Relaxed crystal structures

NaVO3 (Pnma), relaxed in r2SCAN+U:
{"group": "Pnma", "cell": {"a": 5.953, "b": 9.872, "c": 4.893}, "sites": [["Na", "4a", 0, 0, 0], ["V", "4c", 0.8228, 0.25, 0.5456], ["O", "4c", 0.0547, 0.25, 0.7827], ["O", "8d", 0.8299, 0.3871, 0.3573]]}

CuVO3 (Pnma), relaxed in r2SCAN:
{"group": "Pnma", "cell": {"a": 5.988, "b": 9.692, "c": 4.356}, "sites": [["Cu", "4a", 0, 0, 0], ["V", "4c", 0.8994, 0.25, 0.5253], ["O", "4c", 0.1471, 0.25, 0.7549], ["O", "8d", 0.8941, 0.3907, 0.3053]]}

CuVO3 (Pnma), relaxed in r2SCAN+U:
{"group": "Pnma", "cell": {"a": 5.989, "b": 9.702, "c": 4.357}, "sites": [["Cu", "4a", 0, 0, 0], ["V", "4c", 0.8997, 0.25, 0.525], ["O", "4c", 0.1474, 0.25, 0.7548], ["O", "8d", 0.8942, 0.3906, 0.305]]}
